Relaxed structures: Fd-3m MgCu2(110) on P21/c SrBiO3(010)

3 cells of MgCu2(110) on 2 of SrBiO3(010), with [1-1-2] along [101]; the film is strained by −0.2% and −1.2% in the plane and +0.7% along its normal. The learned potential PET-MAD placed the film on the substrate, for up to three pairs of terminations. DFT then relaxed up to 6 Å on each side of the interface, with the rest of the substrate held and the rest of the film rigid, and the same atoms of each slab alone.

The interface (32 Bi, 60 Cu, 30 Mg, 96 O and 32 Sr atoms), relaxed in r2SCAN+rVV10:
250
Lattice="0 8.4787 0 -11.8733 0 0 0 0 50.4" pbc="T T F"
O -9.677 4.132 7.142
O -3.741 4.132 7.142
O -9.856 0.178 7.216
O -3.92 0.178 7.216
O -6.28 2.022 7.801
O -0.343 2.022 7.801
Sr -8.863 6.359 7.813
Sr -2.926 6.359 7.813
Bi -11.571 4.194 7.89
Bi -5.635 4.194 7.89
Bi -11.622 0.072 8.198
Bi -5.685 0.072 8.198
Sr -8.712 2.161 8.189
Sr -2.775 2.161 8.189
O -11.341 6.455 8.257
O -5.404 6.455 8.257
O -7.577 8.163 9.044
O -1.64 8.163 9.044
O -7.798 4.813 9.433
O -1.861 4.813 9.433
O -10.779 3.921 9.907
O -4.842 3.921 9.907
O -10.885 0.391 10.079
O -4.949 0.391 10.079
O -8.387 2.247 10.78
O -2.451 2.247 10.78
Sr -6.049 6.309 10.756
Sr -0.112 6.309 10.756
Bi -8.919 0.021 11.104
Bi -2.982 0.021 11.104
Bi -8.932 4.277 11.058
Bi -2.995 4.277 11.058
Sr -11.864 2.209 11.4
Sr -5.927 2.209 11.4
O -9.558 6.28 11.364
O -3.622 6.28 11.364
O -7.187 4.677 12.245
O -1.25 4.677 12.245
O -7.043 7.989 12.379
O -1.107 7.989 12.379
O -10.012 3.75 12.831
O -4.075 3.75 12.831
O -10.155 0.437 12.965
O -4.218 0.437 12.965
Sr -8.827 6.366 13.825
Sr -2.891 6.366 13.825
O -6.553 2.019 13.88
O -0.617 2.019 13.88
Bi -5.937 0 14.135
Bi 0 0 14.135
Bi -5.937 4.239 14.135
Bi 0 4.239 14.135
Sr -8.983 2.113 14.445
Sr -3.046 2.113 14.445
O -11.257 6.46 14.39
O -5.32 6.46 14.39
O -7.655 8.042 15.306
O -1.718 8.042 15.306
O -7.798 4.729 15.44
O -1.862 4.729 15.44
O -10.767 0.489 15.891
O -4.83 0.489 15.891
O -10.623 3.802 16.025
O -4.687 3.802 16.025
O -8.288 2.22 16.94
O -2.352 2.22 16.94
Sr -6.014 6.352 16.885
Sr -0.078 6.352 16.885
Bi -8.905 0 17.195
Bi -2.968 0 17.195
Bi -8.905 4.239 17.195
Bi -2.968 4.239 17.195
Sr -11.796 2.127 17.506
Sr -5.859 2.127 17.506
O -9.522 6.259 17.451
O -3.585 6.259 17.451
O -7.187 4.677 18.366
O -1.25 4.677 18.366
O -7.043 7.989 18.5
O -1.107 7.989 18.5
O -10.012 3.75 18.951
O -4.075 3.75 18.951
O -10.155 0.437 19.085
O -4.218 0.437 19.085
Sr -8.827 6.366 19.946
Sr -2.891 6.366 19.946
O -6.553 2.019 20
O -0.617 2.019 20
Bi -5.937 0 20.256
Bi 0 0 20.256
Bi -5.937 4.239 20.256
Bi 0 4.239 20.256
O -11.257 6.46 20.511
O -5.32 6.46 20.511
Sr -8.983 2.113 20.566
Sr -3.046 2.113 20.566
O -7.655 8.042 21.426
O -1.718 8.042 21.426
O -7.798 4.729 21.56
O -1.862 4.729 21.56
O -10.767 0.489 22.011
O -4.83 0.489 22.011
O -10.623 3.802 22.146
O -4.687 3.802 22.146
Sr -6.014 6.352 23.006
Sr -0.078 6.352 23.006
O -8.288 2.22 23.061
O -2.352 2.22 23.061
Bi -8.905 0 23.316
Bi -2.968 0 23.316
Bi -8.905 4.239 23.316
Bi -2.968 4.239 23.316
Sr -11.796 2.127 23.626
Sr -5.859 2.127 23.626
O -9.522 6.259 23.571
O -3.585 6.259 23.571
O -7.187 4.677 24.486
O -1.25 4.677 24.486
O -7.043 7.989 24.621
O -1.107 7.989 24.621
O -10.012 3.75 25.072
O -4.075 3.75 25.072
O -10.155 0.437 25.206
O -4.218 0.437 25.206
Sr -8.701 6.308 26.134
Sr -2.797 6.427 26.086
O -6.594 1.967 26.332
Bi -11.771 4.379 26.273
O -0.384 2.214 26.42
Bi -11.811 8.379 26.409
Bi -5.919 8.43 26.385
Sr -2.844 2.038 26.534
Bi -5.788 4.199 26.49
Sr -9.014 2.091 26.617
O -10.973 6.412 26.747
O -4.621 5.828 27.632
O -1.855 4.736 27.755
O -4.556 3.079 27.898
O -7.926 7.973 28.038
O -1.997 8.032 28.046
O -10.514 4.098 28.209
O -7.515 4.611 28.194
O -4.771 0.216 28.749
O -10.935 0.027 28.758
Sr -11.813 2.187 28.917
Bi -3.469 4.505 29.034
Sr -0.216 6.313 29.09
O -8.871 2.029 29.225
Sr -6.322 1.97 29.215
Sr -6.158 6.68 29.378
O -2.348 2.291 29.49
Bi -8.986 4.148 29.674
Bi -2.988 0.217 29.762
Bi -9.121 8.375 29.792
O -6.893 0.282 31.01
O -1.671 5.111 31.027
O -11.542 3.182 31.135
O -10.596 6.283 31.054
Mg -1.679 3.133 31.187
O -6.778 3.355 31.179
O -4.792 6.389 31.524
Mg -11.75 4.967 31.997
Mg -2.989 5.999 32.13
Mg -7.467 1.752 32.207
Cu -11.187 7.706 32.348
Mg -5.828 7.825 32.31
Cu -5.196 3.304 32.387
Cu -7.251 4.739 32.447
Mg -10.799 2.011 32.456
Cu -9.21 6.189 32.457
Cu -1.346 0.493 32.554
Cu -3.328 1.801 32.626
Cu -5.22 5.493 33.571
Cu -9.236 8.379 33.594
Cu -9.175 4.14 33.688
Cu -5.231 1.395 33.839
Cu -1.343 2.548 33.767
Cu -1.139 6.958 33.761
Mg -3.699 3.499 34.733
Mg -7.649 6.297 34.686
Cu -7.21 0.553 34.834
Cu -9.14 1.996 34.761
Cu -11.169 3.378 34.848
Cu -1.24 4.787 34.813
Mg -11.613 0.532 34.891
Mg -2.806 0.462 34.885
Mg -6.716 3.415 34.891
Mg -10.645 6.164 34.857
Cu -3.217 6.214 34.884
Cu -5.215 7.632 34.925
Cu -1.258 2.691 36.132
Cu -9.188 4.068 36.12
Cu -5.218 5.491 36.06
Cu -1.253 6.877 36.146
Cu -9.165 8.324 36.086
Cu -5.248 1.241 36.182
Cu -1.259 0.543 37.338
Mg -10.66 1.956 37.338
Mg -7.688 1.958 37.338
Cu -3.237 1.957 37.338
Cu -5.216 3.37 37.338
Mg -11.646 4.784 37.338
Cu -7.195 4.783 37.338
Mg -2.745 4.782 37.338
Cu -9.174 6.196 37.338
Cu -11.152 7.61 37.338
Mg -6.703 7.608 37.338
Mg -3.73 7.61 37.338
Cu -5.22 1.247 38.552
Cu -1.256 2.668 38.554
Cu -9.178 4.074 38.552
Cu -5.214 5.495 38.554
Cu -1.263 6.9 38.552
Cu -9.172 8.321 38.554
Mg -11.645 0.543 39.764
Cu -7.196 0.546 39.776
Mg -2.747 0.542 39.765
Cu -9.176 1.959 39.776
Cu -11.154 3.372 39.776
Mg -6.705 3.369 39.765
Mg -3.73 3.369 39.764
Cu -1.26 4.785 39.776
Mg -10.662 6.195 39.765
Mg -7.688 6.196 39.764
Cu -3.238 6.198 39.776
Cu -5.218 7.611 39.776
Cu -5.214 1.256 40.992
Cu -1.263 2.663 40.992
Cu -9.172 4.083 40.992
Cu -5.221 5.489 40.992
Cu -1.256 6.909 40.992
Cu -9.178 8.316 40.992
Cu -1.26 0.546 42.227
Cu -3.239 1.957 42.233
Cu -5.218 3.372 42.227
Cu -7.197 4.784 42.233
Cu -9.175 6.198 42.227
Cu -11.154 7.61 42.233
Mg -10.692 1.914 42.261
Mg -7.664 2.002 42.259
Mg -2.777 4.74 42.261
Mg -11.621 4.828 42.259
Mg -6.735 7.566 42.261
Mg -3.706 7.654 42.259
Cu -5.304 1.143 43.328
Cu -1.181 2.777 43.329
Cu -9.261 3.97 43.328
Cu -5.139 5.603 43.329
Cu -1.346 6.796 43.328
Cu -9.096 8.429 43.329

The strained slab of Fd-3m MgCu2(110) alone (60 Cu and 30 Mg atoms), relaxed in r2SCAN+rVV10:
90
Lattice="0 8.4787 0 -11.8733 0 0 0 0 24" pbc="T T F"
Mg -10.691 1.87 6.544
Mg -7.611 2.022 6.544
Mg -2.776 4.696 6.544
Mg -11.569 4.848 6.544
Mg -6.733 7.522 6.544
Mg -3.653 7.675 6.543
Cu -1.235 0.533 6.639
Cu -3.214 1.946 6.618
Cu -5.193 3.36 6.639
Cu -7.172 4.772 6.619
Cu -9.151 6.186 6.639
Cu -11.13 7.599 6.619
Cu -5.241 1.165 7.603
Cu -1.187 2.727 7.605
Cu -9.199 3.991 7.603
Cu -5.145 5.554 7.604
Cu -1.283 6.817 7.603
Cu -9.102 8.38 7.604
Mg -11.624 0.528 8.992
Cu -7.171 0.533 8.953
Mg -2.718 0.538 8.991
Cu -9.15 1.946 8.961
Cu -11.129 3.359 8.953
Mg -6.676 3.364 8.991
Mg -3.709 3.355 8.992
Cu -1.234 4.773 8.961
Mg -10.634 6.19 8.991
Mg -7.666 6.181 8.992
Cu -3.213 6.186 8.953
Cu -5.192 7.599 8.961
Cu -5.185 1.25 10.138
Cu -1.24 2.644 10.139
Cu -9.143 4.076 10.138
Cu -5.198 5.47 10.138
Cu -1.228 6.902 10.138
Cu -9.156 8.296 10.138
Cu -1.234 0.533 11.402
Mg -10.636 1.945 11.402
Mg -7.663 1.947 11.401
Cu -3.212 1.947 11.402
Cu -5.192 3.36 11.402
Mg -11.621 4.774 11.401
Cu -7.17 4.773 11.402
Mg -2.72 4.772 11.402
Cu -9.149 6.186 11.402
Cu -11.128 7.599 11.402
Mg -6.678 7.598 11.402
Mg -3.705 7.6 11.401
Cu -5.196 1.237 12.616
Cu -1.232 2.658 12.617
Cu -9.153 4.064 12.616
Cu -5.189 5.485 12.617
Cu -1.238 6.89 12.616
Cu -9.147 8.311 12.617
Mg -11.621 0.533 13.827
Cu -7.171 0.535 13.839
Mg -2.722 0.532 13.829
Cu -9.151 1.948 13.839
Cu -11.129 3.362 13.839
Mg -6.68 3.358 13.829
Mg -3.705 3.359 13.827
Cu -1.236 4.775 13.839
Mg -10.638 6.184 13.829
Mg -7.663 6.185 13.827
Cu -3.214 6.188 13.839
Cu -5.194 7.601 13.839
Cu -5.19 1.246 15.055
Cu -1.238 2.653 15.056
Cu -9.147 4.072 15.055
Cu -5.196 5.479 15.056
Cu -1.232 6.899 15.055
Cu -9.154 8.305 15.056
Cu -1.235 0.536 16.291
Mg -10.668 1.904 16.324
Cu -3.214 1.947 16.296
Mg -7.639 1.992 16.322
Cu -5.193 3.362 16.291
Mg -2.752 4.73 16.324
Mg -11.597 4.818 16.322
Cu -7.172 4.773 16.296
Cu -9.151 6.188 16.291
Cu -11.13 7.6 16.296
Mg -6.71 7.556 16.324
Mg -3.681 7.644 16.322
Cu -5.279 1.133 17.392
Cu -1.156 2.767 17.393
Cu -9.237 3.959 17.392
Cu -5.114 5.593 17.393
Cu -1.321 6.786 17.392
Cu -9.072 8.419 17.393

The interface (32 Bi, 60 Cu, 30 Mg, 96 O and 32 Sr atoms), relaxed in r2SCAN+rVV10:
250
Lattice="0 8.4787 0 -11.8733 0 0 0 0 50.4" pbc="T T F"
O -7.275 4.269 7.054
O -1.338 4.269 7.054
O -9.975 3.98 7.342
O -4.038 3.98 7.342
Sr -8.739 6.045 7.841
Sr -2.803 6.045 7.841
Bi -11.715 0.109 8.288
Bi -5.778 0.109 8.288
Bi -11.676 4.249 8.334
Bi -5.739 4.249 8.334
Sr -8.536 2.408 8.389
Sr -2.599 2.408 8.389
O -11.289 6.333 8.532
O -5.352 6.333 8.532
O -7.808 8.331 8.591
O -1.871 8.331 8.591
O -6.155 2.246 8.862
O -0.218 2.246 8.862
O -7.758 4.814 9.699
O -1.822 4.814 9.699
O -11.042 0.131 10.294
O -5.105 0.131 10.294
O -10.779 4.112 10.32
O -4.842 4.112 10.32
O -8.51 2.263 10.994
O -2.574 2.263 10.994
Sr -5.982 6.328 11.053
Sr -0.045 6.328 11.053
Bi -9.026 0.009 11.319
Bi -3.089 0.009 11.319
Bi -8.924 4.298 11.35
Bi -2.987 4.298 11.35
Sr -5.963 2.176 11.496
Sr -0.026 2.176 11.496
O -9.505 6.308 11.677
O -3.569 6.308 11.677
O -7.187 4.677 12.488
O -1.25 4.677 12.488
O -7.043 7.989 12.622
O -1.107 7.989 12.622
O -10.012 3.75 13.074
O -4.075 3.75 13.074
O -10.155 0.437 13.208
O -4.218 0.437 13.208
O -6.553 2.019 14.123
O -0.617 2.019 14.123
Sr -8.827 6.366 14.068
Sr -2.891 6.366 14.068
Bi -5.937 0 14.378
Bi 0 0 14.378
Bi -5.937 4.239 14.378
Bi 0 4.239 14.378
O -11.257 6.46 14.633
O -5.32 6.46 14.633
Sr -8.983 2.113 14.688
Sr -3.046 2.113 14.688
O -7.655 8.042 15.549
O -1.718 8.042 15.549
O -7.798 4.729 15.683
O -1.862 4.729 15.683
O -10.767 0.489 16.134
O -4.83 0.489 16.134
O -10.623 3.802 16.268
O -4.687 3.802 16.268
Sr -6.014 6.352 17.128
Sr -0.078 6.352 17.128
O -8.288 2.22 17.183
O -2.352 2.22 17.183
Bi -8.905 0 17.439
Bi -2.968 0 17.439
Bi -8.905 4.239 17.439
Bi -2.968 4.239 17.439
Sr -11.796 2.127 17.748
Sr -5.859 2.127 17.748
O -9.522 6.259 17.694
O -3.585 6.259 17.694
O -7.187 4.677 18.609
O -1.25 4.677 18.609
O -7.043 7.989 18.743
O -1.107 7.989 18.743
O -10.012 3.75 19.194
O -4.075 3.75 19.194
O -10.155 0.437 19.328
O -4.218 0.437 19.328
O -6.553 2.019 20.243
O -0.617 2.019 20.243
Sr -8.827 6.366 20.189
Sr -2.891 6.366 20.189
Bi -5.937 0 20.499
Bi 0 0 20.499
Bi -5.937 4.239 20.499
Bi 0 4.239 20.499
Sr -8.983 2.113 20.809
Sr -3.046 2.113 20.809
O -11.257 6.46 20.754
O -5.32 6.46 20.754
O -7.655 8.042 21.669
O -1.718 8.042 21.669
O -7.798 4.729 21.803
O -1.862 4.729 21.803
O -10.767 0.489 22.254
O -4.83 0.489 22.254
O -10.623 3.802 22.389
O -4.687 3.802 22.389
Sr -6.014 6.352 23.249
Sr -0.078 6.352 23.249
O -8.288 2.22 23.304
O -2.352 2.22 23.304
Bi -8.905 0 23.559
Bi -2.968 0 23.559
Bi -8.905 4.239 23.559
Bi -2.968 4.239 23.559
O -9.522 6.259 23.814
O -3.585 6.259 23.814
Sr -11.796 2.127 23.869
Sr -5.859 2.127 23.869
O -7.187 4.677 24.73
O -1.25 4.677 24.73
O -7.043 7.989 24.864
O -1.107 7.989 24.864
O -10.012 3.75 25.315
O -4.075 3.75 25.315
O -10.155 0.437 25.449
O -4.218 0.437 25.449
Sr -2.803 6.31 26.3
Sr -8.728 6.416 26.325
Bi -5.878 4.326 26.487
O -6.384 2.043 26.561
O -0.551 2.041 26.65
Bi -5.914 8.447 26.604
O -5.24 6.438 26.711
Bi -11.813 8.402 26.664
Sr -2.941 2.098 26.777
Bi -11.662 4.287 26.767
Sr -8.936 1.996 26.891
O -10.865 6.243 27.301
O -7.568 8.07 27.835
O -7.617 4.925 28.075
O -10.354 3.502 28.295
O -2.017 7.629 28.299
O -4.322 4.272 28.39
O -4.836 0.21 28.476
O -10.406 0.373 28.641
O -1.21 4.528 28.855
O -2.671 2.015 29.248
Sr -5.838 6.311 29.194
O -8.107 2.311 29.304
Sr -5.756 2.376 29.267
Sr -0.095 2.068 29.517
Sr -11.85 6.614 29.524
Bi -8.806 4.264 29.666
Bi -3.099 8.461 29.841
Bi -8.781 0.321 29.933
Bi -2.895 4.088 29.971
O -6.702 4.408 30.937
O -0.917 8.471 31.041
O -4.247 6.141 31.142
O -10.118 1.516 31.25
O -10.015 7.018 31.232
O -6 1.429 31.436
Mg -11.079 0.004 32.1
Mg -5.86 5.649 32.24
Mg -6.866 2.978 32.297
Cu -10.504 5.61 32.526
Cu -6.515 8.437 32.527
Cu -4.442 1.49 32.582
Mg -10.08 2.847 32.617
Cu -0.606 4.296 32.644
Mg -3.033 5.786 32.62
Cu -8.487 7.039 32.555
Mg -1.956 0.231 32.662
Cu -2.522 2.922 32.684
Cu -8.536 4.926 33.733
Cu -0.583 6.406 33.739
Cu -8.447 0.658 33.784
Cu -0.554 2.221 33.819
Cu -4.483 3.594 33.794
Cu -4.506 7.898 33.801
Mg -6.965 7.031 34.839
Cu -8.423 2.821 34.874
Cu -6.495 4.272 34.885
Mg -9.987 7.134 34.944
Cu -0.518 0.05 34.95
Cu -10.435 1.44 34.966
Mg -6.023 1.467 34.999
Mg -3.048 1.477 35.024
Mg -10.921 4.318 34.996
Mg -2.051 4.324 35.038
Cu -4.526 5.714 34.956
Cu -2.528 7.143 34.958
Cu -8.471 0.748 36.209
Cu -0.544 2.16 36.217
Cu -4.543 3.601 36.226
Cu -8.452 4.977 36.197
Cu -0.55 6.421 36.207
Cu -4.519 7.803 36.223
Mg -10.942 0.051 37.432
Cu -6.492 0.053 37.432
Mg -2.041 0.053 37.432
Cu -4.513 1.465 37.432
Mg -9.957 2.88 37.432
Mg -6.984 2.878 37.432
Cu -2.534 2.879 37.432
Cu -0.555 4.292 37.432
Cu -10.45 5.705 37.432
Mg -5.999 5.706 37.432
Mg -3.026 5.704 37.432
Cu -8.47 7.118 37.432
Cu -8.473 0.764 38.647
Cu -0.551 2.169 38.646
Cu -4.515 3.59 38.647
Cu -8.466 4.996 38.646
Cu -0.557 6.417 38.647
Cu -4.509 7.822 38.646
Cu -0.553 0.054 39.869
Cu -10.449 1.468 39.87
Mg -5.999 1.465 39.858
Mg -3.024 1.464 39.859
Cu -8.469 2.881 39.869
Mg -10.94 4.29 39.859
Cu -6.491 4.294 39.87
Mg -2.041 4.291 39.858
Cu -4.511 5.707 39.869
Mg -9.957 7.117 39.858
Mg -6.982 7.117 39.859
Cu -2.533 7.12 39.87
Cu -8.466 0.759 41.086
Cu -0.557 2.178 41.086
Cu -4.508 3.585 41.086
Cu -8.473 5.005 41.086
Cu -0.551 6.411 41.086
Cu -4.515 7.831 41.086
Cu -6.49 0.053 42.326
Cu -4.512 1.468 42.321
Cu -2.533 2.879 42.326
Cu -0.554 4.294 42.321
Cu -10.448 5.706 42.326
Cu -8.469 7.12 42.321
Mg -10.91 0.01 42.354
Mg -2.066 0.097 42.353
Mg -6.952 2.836 42.354
Mg -9.981 2.924 42.353
Mg -6.023 5.75 42.353
Mg -2.994 5.662 42.354
Cu -8.548 0.872 43.423
Cu -0.468 2.065 43.422
Cu -4.591 3.699 43.423
Cu -8.383 4.891 43.422
Cu -0.633 6.525 43.423
Cu -4.425 7.718 43.422

The interface (32 Bi, 60 Cu, 30 Mg, 96 O and 32 Sr atoms), relaxed in r2SCAN+rVV10:
250
Lattice="0 8.4787 0 -11.8733 0 0 0 0 50.4" pbc="T T F"
O -9.677 4.132 7.477
O -3.741 4.132 7.477
O -9.856 0.178 7.551
O -3.92 0.178 7.551
O -6.28 2.022 8.135
O -0.343 2.022 8.135
Sr -8.863 6.359 8.148
Sr -2.926 6.359 8.148
Bi -11.571 4.194 8.224
Bi -5.635 4.194 8.224
Bi -11.622 0.072 8.532
Bi -5.685 0.072 8.532
Sr -8.712 2.161 8.523
Sr -2.775 2.161 8.523
O -11.341 6.455 8.591
O -5.404 6.455 8.591
O -7.577 8.163 9.379
O -1.64 8.163 9.379
O -7.798 4.813 9.767
O -1.861 4.813 9.767
O -10.779 3.921 10.241
O -4.842 3.921 10.241
O -10.885 0.391 10.413
O -4.949 0.391 10.413
O -8.387 2.247 11.114
O -2.451 2.247 11.114
Sr -6.049 6.309 11.091
Sr -0.112 6.309 11.091
Bi -8.919 0.021 11.438
Bi -2.982 0.021 11.438
Bi -8.932 4.277 11.393
Bi -2.995 4.277 11.393
Sr -11.864 2.209 11.735
Sr -5.927 2.209 11.735
O -9.558 6.28 11.699
O -3.622 6.28 11.699
O -7.187 4.677 12.58
O -1.25 4.677 12.58
O -7.043 7.989 12.714
O -1.107 7.989 12.714
O -10.012 3.75 13.165
O -4.075 3.75 13.165
O -10.155 0.437 13.299
O -4.218 0.437 13.299
O -6.553 2.019 14.214
O -0.617 2.019 14.214
Sr -8.827 6.366 14.16
Sr -2.891 6.366 14.16
Bi -5.937 0 14.47
Bi 0 0 14.47
Bi -5.937 4.239 14.47
Bi 0 4.239 14.47
O -11.257 6.46 14.725
O -5.32 6.46 14.725
Sr -8.983 2.113 14.78
Sr -3.046 2.113 14.78
O -7.655 8.042 15.64
O -1.718 8.042 15.64
O -7.798 4.729 15.774
O -1.862 4.729 15.774
O -10.767 0.489 16.226
O -4.83 0.489 16.226
O -10.623 3.802 16.36
O -4.687 3.802 16.36
Sr -6.014 6.352 17.22
Sr -0.078 6.352 17.22
O -8.288 2.22 17.275
O -2.352 2.22 17.275
Bi -8.905 0 17.53
Bi -2.968 0 17.53
Bi -8.905 4.239 17.53
Bi -2.968 4.239 17.53
Sr -11.796 2.127 17.84
Sr -5.859 2.127 17.84
O -9.522 6.259 17.785
O -3.585 6.259 17.785
O -7.187 4.677 18.701
O -1.25 4.677 18.701
O -7.043 7.989 18.835
O -1.107 7.989 18.835
O -10.012 3.75 19.286
O -4.075 3.75 19.286
O -10.155 0.437 19.42
O -4.218 0.437 19.42
O -6.553 2.019 20.335
O -0.617 2.019 20.335
Sr -8.827 6.366 20.28
Sr -2.891 6.366 20.28
Bi -5.937 0 20.59
Bi 0 0 20.59
Bi -5.937 4.239 20.59
Bi 0 4.239 20.59
O -11.257 6.46 20.846
O -5.32 6.46 20.846
Sr -8.983 2.113 20.901
Sr -3.046 2.113 20.901
O -7.655 8.042 21.761
O -1.718 8.042 21.761
O -7.798 4.729 21.895
O -1.862 4.729 21.895
O -10.767 0.489 22.346
O -4.83 0.489 22.346
O -10.623 3.802 22.48
O -4.687 3.802 22.48
Sr -6.014 6.352 23.341
Sr -0.078 6.352 23.341
O -8.288 2.22 23.395
O -2.352 2.22 23.395
Bi -8.905 0 23.651
Bi -2.968 0 23.651
Bi -8.905 4.239 23.651
Bi -2.968 4.239 23.651
O -9.522 6.259 23.906
O -3.585 6.259 23.906
Sr -11.796 2.127 23.961
Sr -5.859 2.127 23.961
O -7.187 4.677 24.821
O -1.25 4.677 24.821
O -7.043 7.989 24.955
O -1.107 7.989 24.955
O -10.012 3.75 25.406
O -4.075 3.75 25.406
O -10.155 0.437 25.541
O -4.218 0.437 25.541
Sr -8.806 6.324 26.449
Sr -2.781 6.382 26.458
O -6.402 2.199 26.643
Bi -5.83 4.333 26.576
Bi -11.852 4.259 26.71
Bi -11.859 8.442 26.734
Bi -5.898 8.407 26.743
O -0.71 2.127 26.79
Sr -8.838 2.192 26.827
Sr -3.138 2.115 27.089
O -5.056 6.41 27.12
O -11.08 6.352 27.218
O -7.776 4.48 28.148
O -1.732 4.767 28.249
O -1.84 7.897 28.38
O -10.621 3.655 28.549
O -4.57 3.944 28.522
O -4.62 0.52 28.609
O -8.102 7.529 28.601
Sr -6.095 6.095 29.338
O -8.508 1.953 29.382
Sr -6.026 2.27 29.387
Sr -0.1 6.315 29.525
Sr -0.24 2.125 29.654
Bi -8.981 4.019 29.808
O -2.625 2.23 29.876
Bi -3.005 4.39 29.895
Bi -3.132 8.439 29.931
O -10.868 0.042 30.069
Bi -8.8 0.019 30.28
O -4.021 6.469 30.41
O -6.558 4.116 30.997
O -0.677 4.088 31.314
O -5.314 1.482 31.73
O -10.656 6.003 31.777
O -1.319 7.307 31.781
Cu -3.104 2.203 31.898
Cu -10.737 3.853 32.085
Cu -11.133 8.043 32.078
Cu -3.256 6.602 32.2
Cu -7.086 0.987 32.274
Cu -7.195 5.295 32.262
Mg -5.531 3.288 32.517
Mg -0.623 5.679 32.578
Cu -1.177 3.083 33.042
Mg -1.593 0.165 33.192
Mg -4.699 0.311 33.225
Cu -9.104 0.315 33.343
Cu -11.038 1.714 33.261
Cu -3.227 4.424 33.336
Mg -9.557 6.027 33.334
Mg -8.598 3.052 33.38
Cu -5.158 5.962 33.441
Cu -7.157 7.332 33.495
Cu -3.097 2.275 34.351
Cu -11.101 3.779 34.509
Cu -3.13 6.586 34.55
Cu -11.074 8.105 34.537
Cu -7.171 0.981 34.632
Cu -7.144 5.2 34.597
Mg -1.633 4.552 35.642
Cu -3.158 0.251 35.727
Cu -5.113 1.675 35.75
Mg -0.732 1.696 35.684
Mg -4.674 4.407 35.685
Cu -11.088 5.935 35.724
Mg -9.619 1.687 35.821
Cu -7.122 3.091 35.804
Cu -9.128 4.514 35.785
Mg -8.621 7.345 35.837
Mg -5.596 7.339 35.802
Cu -1.173 7.348 35.774
Cu -3.126 2.41 36.915
Cu -7.085 0.984 37.02
Cu -11.107 3.803 36.977
Cu -7.121 5.208 37.01
Cu -3.147 6.612 36.994
Cu -11.077 8.04 36.99
Cu -9.091 0.264 38.224
Mg -4.641 0.262 38.224
Mg -1.668 0.264 38.224
Cu -11.07 1.677 38.224
Mg -8.599 3.089 38.224
Mg -5.626 3.091 38.224
Cu -1.175 3.09 38.224
Cu -3.155 4.503 38.224
Mg -9.584 5.917 38.224
Cu -5.133 5.916 38.224
Mg -0.683 5.915 38.224
Cu -7.113 7.329 38.224
Cu -7.111 0.971 39.456
Cu -3.156 2.385 39.457
Cu -11.069 3.797 39.456
Cu -7.114 5.212 39.457
Cu -3.154 6.623 39.456
Cu -11.072 8.038 39.457
Mg -9.593 1.658 40.6
Mg -0.676 1.692 40.603
Mg -4.633 4.518 40.603
Mg -1.678 4.484 40.6
Mg -8.591 7.344 40.603
Mg -5.636 7.31 40.6
Cu -3.156 0.265 40.65
Cu -5.134 1.677 40.656
Cu -7.114 3.091 40.65
Cu -9.092 4.503 40.656
Cu -11.072 5.918 40.65
Cu -1.176 7.33 40.656
Cu -7.069 1.047 41.984
Cu -3.203 2.307 41.988
Cu -11.026 3.874 41.984
Cu -7.161 5.133 41.988
Cu -3.111 6.7 41.984
Cu -11.119 7.959 41.988
Cu -11.074 1.678 42.93
Cu -3.158 4.504 42.93
Cu -7.116 7.33 42.93
Mg -4.701 0.188 43.008
Cu -9.093 0.264 42.956
Mg -1.619 0.336 43.009
Mg -8.659 3.014 43.008
Cu -1.177 3.091 42.956
Mg -5.577 3.162 43.009
Mg -0.743 5.841 43.008
Cu -5.135 5.917 42.956
Mg -9.535 5.989 43.009

The strained slab of Fd-3m MgCu2(110) alone (60 Cu and 30 Mg atoms), relaxed in r2SCAN+rVV10:
90
Lattice="0 8.4787 0 -11.8733 0 0 0 0 24" pbc="T T F"
Cu -7.044 1.083 6.584
Cu -3.237 2.289 6.584
Cu -11.003 3.91 6.583
Cu -7.194 5.115 6.585
Cu -3.087 6.736 6.584
Cu -11.152 7.94 6.584
Mg -4.675 0.225 7.632
Mg -1.648 0.321 7.632
Mg -8.634 3.051 7.631
Mg -5.606 3.147 7.633
Mg -0.718 5.878 7.633
Mg -9.564 5.973 7.634
Cu -9.098 0.272 7.684
Cu -11.077 1.685 7.687
Cu -1.183 3.099 7.684
Cu -3.161 4.512 7.688
Cu -5.14 5.925 7.684
Cu -7.119 7.338 7.689
Cu -7.118 0.979 8.918
Cu -3.162 2.393 8.918
Cu -11.075 3.804 8.918
Cu -7.12 5.22 8.919
Cu -3.16 6.63 8.919
Cu -11.078 8.046 8.919
Cu -3.161 0.272 10.165
Mg -9.588 1.694 10.157
Cu -5.139 1.685 10.156
Mg -0.691 1.677 10.157
Cu -7.118 3.098 10.165
Cu -9.097 4.511 10.156
Mg -4.649 4.503 10.157
Mg -1.672 4.519 10.157
Cu -11.076 5.924 10.165
Mg -8.607 7.33 10.157
Mg -5.63 7.346 10.157
Cu -1.182 7.338 10.156
Cu -7.122 0.972 11.361
Cu -3.156 2.398 11.361
Cu -11.08 3.797 11.36
Cu -7.114 5.224 11.361
Cu -3.164 6.624 11.361
Cu -11.071 8.05 11.361
Cu -9.096 0.272 12.604
Mg -4.646 0.27 12.604
Mg -1.674 0.272 12.604
Cu -11.076 1.684 12.604
Mg -8.604 3.096 12.604
Mg -5.631 3.098 12.604
Cu -1.181 3.098 12.604
Cu -3.16 4.51 12.604
Mg -9.589 5.925 12.604
Cu -5.138 5.924 12.604
Mg -0.689 5.923 12.604
Cu -7.118 7.337 12.604
Cu -7.117 0.979 13.836
Cu -3.162 2.393 13.837
Cu -11.074 3.805 13.836
Cu -7.12 5.219 13.837
Cu -3.159 6.631 13.836
Cu -11.077 8.045 13.837
Cu -3.161 0.273 15.03
Mg -9.598 1.665 14.98
Cu -5.139 1.685 15.036
Mg -0.681 1.699 14.983
Cu -7.119 3.099 15.03
Cu -9.097 4.511 15.036
Mg -4.639 4.525 14.983
Mg -1.683 4.492 14.98
Cu -11.077 5.925 15.03
Mg -5.641 7.318 14.98
Cu -1.181 7.337 15.036
Mg -8.597 7.352 14.983
Cu -7.074 1.055 16.363
Cu -3.208 2.314 16.368
Cu -11.032 3.881 16.363
Cu -7.166 5.14 16.368
Cu -3.116 6.707 16.363
Cu -11.124 7.967 16.368
Cu -9.098 0.272 17.336
Cu -11.079 1.685 17.309
Cu -1.183 3.098 17.336
Cu -3.164 4.512 17.309
Cu -5.14 5.924 17.336
Cu -7.121 7.338 17.309
Mg -4.707 0.196 17.388
Mg -1.625 0.344 17.389
Mg -8.664 3.022 17.388
Mg -5.582 3.17 17.389
Mg -0.749 5.848 17.388
Mg -9.54 5.996 17.389
